Relaxed structures: Fd-3m Ca2Nb2O7(110) on P42/nmc ZrO2(100)

1 cell of Ca2Nb2O7(110) on 4 of ZrO2(100), with [1-10] along [010]; the film is strained by −0.1% and −2.4% in the plane and +0.8% along its normal. The learned potential PET-MAD placed the film on the substrate, for up to three pairs of terminations. DFT then relaxed up to 6 Å on each side of the interface, with the rest of the substrate held and the rest of the film rigid, and the same atoms of each slab alone.

The interface (20 Ca, 20 Nb, 158 O and 44 Zr atoms), relaxed in r2SCAN+rVV10:
242
Lattice="7.1917 0 0 0 10.4024 0 0 0 51.84" pbc="T T F"
O 1.797 0.977 6.537
O 5.393 0.977 6.537
O 1.797 6.178 6.537
O 5.393 6.178 6.537
O 1.797 3.429 6.592
O 5.393 3.429 6.592
O 1.797 8.63 6.592
O 5.393 8.63 6.592
Zr 0 2.107 6.876
Zr 3.595 2.107 6.876
Zr 0 7.309 6.876
Zr 3.595 7.309 6.876
Zr 1.799 4.759 8.142
Zr 5.394 4.759 8.142
Zr 1.799 9.96 8.142
Zr 5.394 9.96 8.142
O 0.001 0.749 8.396
O 3.597 0.749 8.396
O 3.594 3.389 8.429
O 7.19 3.389 8.429
O 0.001 5.95 8.396
O 3.597 5.95 8.396
O 3.594 8.59 8.429
O 7.19 8.59 8.429
O 1.795 4.185 10.206
O 5.391 4.185 10.206
O 1.795 9.386 10.206
O 5.391 9.386 10.206
O 1.799 1.598 10.36
O 5.394 1.598 10.36
Zr 0.003 2.546 10.363
Zr 3.599 2.546 10.363
O 1.799 6.799 10.36
O 5.394 6.799 10.36
Zr 0.003 7.747 10.363
Zr 3.599 7.747 10.363
Zr 1.798 0 12.048
Zr 5.394 0 12.048
O 0 1.041 12.048
O 3.596 1.041 12.048
O 0 3.642 12.048
O 3.596 3.642 12.048
Zr 1.798 5.201 12.048
Zr 5.394 5.201 12.048
O 0 6.242 12.048
O 3.596 6.242 12.048
O 0 8.843 12.048
O 3.596 8.843 12.048
O 1.798 1.56 13.846
O 5.394 1.56 13.846
Zr 0 2.601 13.846
Zr 3.596 2.601 13.846
O 1.798 4.16 13.846
O 5.394 4.16 13.846
O 1.798 6.761 13.846
O 5.394 6.761 13.846
Zr 0 7.802 13.846
Zr 3.596 7.802 13.846
O 1.798 9.361 13.846
O 5.394 9.361 13.846
Zr 1.798 0 15.644
Zr 5.394 0 15.644
O 0 1.041 15.644
O 3.596 1.041 15.644
O 0 3.642 15.644
O 3.596 3.642 15.644
Zr 1.798 5.201 15.644
Zr 5.394 5.201 15.644
O 0 6.242 15.644
O 3.596 6.242 15.644
O 0 8.843 15.644
O 3.596 8.843 15.644
O 1.798 1.56 17.442
O 5.394 1.56 17.442
Zr 0 2.601 17.442
Zr 3.596 2.601 17.442
O 1.798 4.16 17.442
O 5.394 4.16 17.442
O 1.798 6.761 17.442
O 5.394 6.761 17.442
Zr 0 7.802 17.442
Zr 3.596 7.802 17.442
O 1.798 9.361 17.442
O 5.394 9.361 17.442
Zr 1.798 0 19.239
Zr 5.394 0 19.239
O 0 1.041 19.239
O 3.596 1.041 19.239
O 0 3.642 19.239
O 3.596 3.642 19.239
Zr 1.798 5.201 19.239
Zr 5.394 5.201 19.239
O 0 6.242 19.239
O 3.596 6.242 19.239
O 0 8.843 19.239
O 3.596 8.843 19.239
O 1.798 1.588 20.973
O 5.394 1.564 20.993
Zr 3.599 2.539 20.974
Zr 7.19 2.54 20.974
O 5.393 4.136 20.978
O 1.795 4.168 21.049
O 1.797 6.804 20.954
Zr 0.01 7.813 20.997
Zr 3.583 7.815 20.998
O 5.392 6.735 21.081
O 1.802 9.398 21.077
O 5.394 9.372 21.072
O 3.674 3.58 22.82
O 7.111 3.58 22.822
Zr 5.391 5.118 22.758
O 0.047 6.187 22.802
O 3.542 6.187 22.802
O 0.011 8.795 22.844
O 3.591 8.794 22.849
O 0.025 0.953 22.921
O 3.574 0.953 22.92
Zr 1.794 5.028 22.927
Zr 1.8 10.206 23.109
Zr 5.396 10.213 23.112
O 5.39 6.478 24.435
Zr 0.034 2.434 24.511
Zr 3.565 2.435 24.51
Zr 0.035 7.562 24.471
Zr 3.548 7.556 24.473
O 1.796 3.807 24.566
O 5.389 4.052 24.647
O 1.795 6.425 24.617
O 5.395 1.433 24.66
O 1.798 8.915 24.708
O 5.404 8.95 24.686
O 1.799 1.315 24.762
Nb 5.39 5.236 26.19
O 3.838 6.31 26.324
O 6.943 6.31 26.323
Ca 1.794 4.985 26.548
O 3.856 3.355 26.585
O 6.924 3.355 26.585
O 1.793 2.516 27.913
O 5.389 1.595 28.104
O 5.39 5.192 28.21
O 1.793 9.144 28.241
Nb 3.668 2.45 28.303
Nb 7.108 2.45 28.304
O 1.793 6.017 28.44
Ca 0.049 7.474 28.401
Ca 3.536 7.474 28.402
O 5.388 8.519 28.512
O 0.349 0.931 29.469
O 3.238 0.931 29.47
O 3.838 3.599 29.721
O 6.938 3.599 29.722
Nb 1.793 10.043 29.801
Ca 5.388 10.097 29.975
Nb 5.388 5.013 30.124
Ca 1.791 4.975 30.332
O 3.994 6.209 30.505
O 6.781 6.21 30.504
O 0.405 8.808 30.538
O 3.179 8.807 30.54
O 1.793 0.393 31.944
O 5.388 0.961 31.907
O 5.388 4.183 31.905
O 1.79 6.755 31.949
Ca 0.029 2.221 31.996
Ca 3.555 2.221 31.995
O 1.792 3.574 32.033
Nb 0.009 7.6 31.961
Nb 3.563 7.594 31.963
O 5.385 8.236 31.95
O 3.989 6.246 33.36
O 6.786 6.248 33.358
O 0.392 8.841 33.361
O 3.19 8.837 33.364
Ca 1.792 4.941 33.788
Nb 5.389 4.944 33.785
Nb 1.792 10.143 33.787
Ca 5.386 10.146 33.787
O 0.394 1.046 34.212
O 3.188 1.047 34.214
O 3.989 3.64 34.212
O 6.786 3.637 34.21
O 5.387 1.599 35.638
Nb 3.59 2.345 35.64
Nb 7.185 2.342 35.641
O 1.79 3.088 35.644
O 5.391 5.651 35.642
O 1.792 6.223 35.642
Ca 3.592 7.542 35.643
Ca 7.184 7.543 35.639
O 5.387 8.864 35.642
O 1.791 9.435 35.641
O 0.393 1.044 37.07
O 3.191 1.047 37.068
O 3.988 3.64 37.071
O 6.786 3.635 37.074
Ca 1.791 4.945 37.497
Nb 5.388 4.942 37.497
Nb 1.793 10.145 37.495
Ca 5.388 10.143 37.497
O 3.99 6.247 37.922
O 6.784 6.248 37.923
O 0.394 8.841 37.921
O 3.191 8.838 37.92
Ca 3.588 2.342 39.349
O 1.792 6.8 39.348
O 1.795 0.449 39.351
O 5.388 1.022 39.351
Ca 7.188 2.341 39.353
O 1.791 3.663 39.352
O 5.387 4.234 39.351
Nb 3.589 7.543 39.351
Nb 7.185 7.547 39.35
O 5.386 8.289 39.354
O 3.959 6.167 40.779
O 6.816 6.169 40.776
O 0.405 8.778 40.759
O 3.177 8.778 40.757
Nb 5.389 5.012 41.117
Ca 1.791 5.058 41.058
Ca 5.387 10.078 41.248
Nb 1.794 10.053 41.431
O 3.918 3.62 41.647
O 6.855 3.618 41.645
O 0.357 0.955 41.773
O 3.231 0.951 41.777
O 5.384 8.59 42.845
Nb 3.68 2.417 43.039
Nb 7.095 2.417 43.039
O 5.394 5.627 43
O 1.789 6.049 43.032
O 1.79 9.199 43.043
Ca 0.033 7.554 43.129
Ca 3.544 7.554 43.137
O 5.39 1.516 43.228
O 1.794 2.499 43.523
O 4.027 3.511 44.545
O 6.757 3.515 44.542
Ca 1.788 4.894 44.803
Nb 5.388 5.136 44.809
O 3.891 6.06 45.307
O 6.878 6.061 45.323

The strained slab of Fd-3m Ca2Nb2O7(110) alone (20 Ca, 20 Nb and 70 O atoms), relaxed in r2SCAN+rVV10:
110
Lattice="7.1917 0 0 0 10.4024 0 0 0 33.6" pbc="T T F"
O 3.896 6.051 7.114
O 6.878 6.051 7.112
Ca 1.791 4.895 7.608
Nb 5.387 5.134 7.627
O 4.022 3.506 7.885
O 6.755 3.507 7.886
O 1.792 2.445 8.89
O 5.388 1.529 9.237
Ca 0.008 7.492 9.325
Ca 3.575 7.491 9.323
O 1.792 9.181 9.338
Nb 3.675 2.428 9.386
Nb 7.101 2.427 9.387
O 5.388 5.622 9.433
O 1.791 5.997 9.409
O 5.387 8.582 9.562
O 0.355 0.955 10.68
O 3.229 0.955 10.68
O 3.893 3.635 10.762
O 6.882 3.635 10.762
Nb 1.793 10.06 10.917
Ca 5.387 10.086 11.115
Nb 5.388 5.022 11.349
Ca 1.791 5.03 11.412
O 3.972 6.193 11.672
O 6.803 6.193 11.671
O 0.408 8.797 11.652
O 3.174 8.797 11.655
O 5.387 0.971 13.048
O 1.793 0.395 13.093
Ca 0.051 2.193 13.093
Ca 3.532 2.193 13.092
O 1.791 3.609 13.107
O 5.388 4.163 13.053
O 1.791 6.772 13.093
Nb 0.023 7.625 13.093
Nb 3.561 7.622 13.094
O 5.387 8.245 13.075
O 3.989 6.261 14.503
O 6.786 6.263 14.501
O 0.392 8.856 14.504
O 3.189 8.852 14.507
Ca 1.792 4.957 14.93
Nb 5.389 4.959 14.927
Nb 1.792 10.159 14.929
Ca 5.386 10.162 14.929
O 0.394 1.061 15.355
O 3.188 1.062 15.356
O 3.989 3.655 15.354
O 6.786 3.653 15.352
O 5.387 1.614 16.78
Nb 3.589 2.361 16.783
Nb 7.184 2.357 16.784
O 1.79 3.103 16.786
O 5.391 5.666 16.784
O 1.792 6.239 16.784
Ca 3.592 7.558 16.785
Ca 7.184 7.559 16.781
O 5.387 8.88 16.784
O 1.79 9.45 16.783
O 0.393 1.06 18.212
O 3.19 1.062 18.211
O 3.988 3.655 18.213
O 6.785 3.651 18.217
Ca 1.79 4.96 18.639
Nb 5.388 4.957 18.639
Nb 1.793 10.16 18.637
Ca 5.388 10.158 18.64
O 3.989 6.262 19.065
O 6.784 6.264 19.066
O 0.393 8.857 19.064
O 3.19 8.854 19.062
O 1.795 0.465 20.494
O 5.388 1.038 20.494
Ca 3.588 2.358 20.491
Ca 7.188 2.356 20.495
O 1.791 3.679 20.494
O 5.386 4.249 20.493
O 1.791 6.815 20.49
Nb 3.589 7.558 20.494
Nb 7.185 7.562 20.493
O 5.386 8.304 20.496
O 3.958 6.183 21.921
O 6.816 6.184 21.918
O 0.405 8.793 21.902
O 3.177 8.794 21.9
Ca 1.791 5.073 22.201
Nb 5.389 5.028 22.26
Ca 5.387 10.093 22.391
Nb 1.793 10.068 22.574
O 3.917 3.635 22.789
O 6.855 3.634 22.787
O 0.357 0.97 22.915
O 3.231 0.967 22.919
O 5.384 8.605 23.987
O 5.394 5.643 24.143
Nb 3.68 2.432 24.181
Nb 7.094 2.432 24.181
O 1.789 6.064 24.174
O 1.79 9.214 24.185
Ca 0.033 7.57 24.271
Ca 3.543 7.57 24.279
O 5.39 1.531 24.37
O 1.794 2.514 24.665
O 4.027 3.526 25.687
O 6.757 3.531 25.685
Ca 1.788 4.909 25.946
Nb 5.388 5.151 25.951
O 3.89 6.075 26.449
O 6.878 6.076 26.465
